Relaxed structures from a DFT study of the gas-phase reaction Ru(C2H5)Cp(CO)2 + Si(OH)(OSiH3)3 → RuCp(OH)(CO)2 + Si(OSiH3)3(CH2CH3); second reactant: a molecular model of a lone silanol, surface modeled: silica

They can include metastable forms and fragments. Learned potentials proposed many of the starting structures.

A free molecule (7 C, 6 H, 3 O and 1 Ru atoms, singlet), relaxed in ωB97X-D3(BJ):
17
pbc="F F F"
Ru 0.471 0.214 -0.301
C -0.652 -1.574 0.504
H -0.249 -2.57 0.327
C -0.296 -0.726 1.586
H 0.334 -0.995 2.432
C -0.949 0.544 1.371
H -0.903 1.408 2.033
C -1.685 0.461 0.16
H -2.302 1.251 -0.268
C -1.495 -0.86 -0.39
H -1.935 -1.249 -1.306
C 1.857 1.28 0.376
O 2.676 1.935 0.832
C 0.448 1.129 -1.937
O 0.383 1.69 -2.932
O 1.781 -1.172 -1.008
H 2.515 -0.767 -1.48

The reactants' complex (9 C, 20 H, 6 O, 1 Ru and 4 Si atoms, singlet), relaxed in ωB97X-D3(BJ):
40
pbc="F F F"
Ru -1.537 0.067 -1.934
C 0.479 -0.605 -1.788
H 1.18 0.135 -2.207
H 0.691 -0.659 -0.711
C 0.741 -1.962 -2.437
H 0.088 -2.751 -2.029
H 0.575 -1.938 -3.527
H 1.784 -2.289 -2.273
C -3.659 -0.703 -1.915
H -4.344 -0.579 -2.754
C -2.755 -1.807 -1.72
H -2.654 -2.678 -2.366
C -2.068 -1.587 -0.492
H -1.3 -2.231 -0.068
C -2.501 -0.349 0.055
H -2.152 0.097 0.985
C -3.504 0.19 -0.827
H -4.047 1.124 -0.681
C -1.245 0.196 -3.772
O -1.072 0.257 -4.904
C -0.899 1.778 -1.633
O -0.522 2.838 -1.385
O -0.416 2.148 1.667
H -0.407 2.671 0.858
Si 0.837 1.133 1.897
O 1.945 1.39 0.742
Si 3.279 0.666 0.114
H 3.45 1.116 -1.286
H 4.469 1.058 0.912
H 3.134 -0.811 0.163
O 1.471 1.387 3.369
Si 1.622 2.694 4.358
H 0.374 2.891 5.136
H 1.904 3.913 3.558
H 2.75 2.432 5.284
O 0.321 -0.405 1.853
Si 0.877 -1.872 2.337
H 0.834 -2.796 1.175
H 0.002 -2.398 3.413
H 2.273 -1.764 2.831
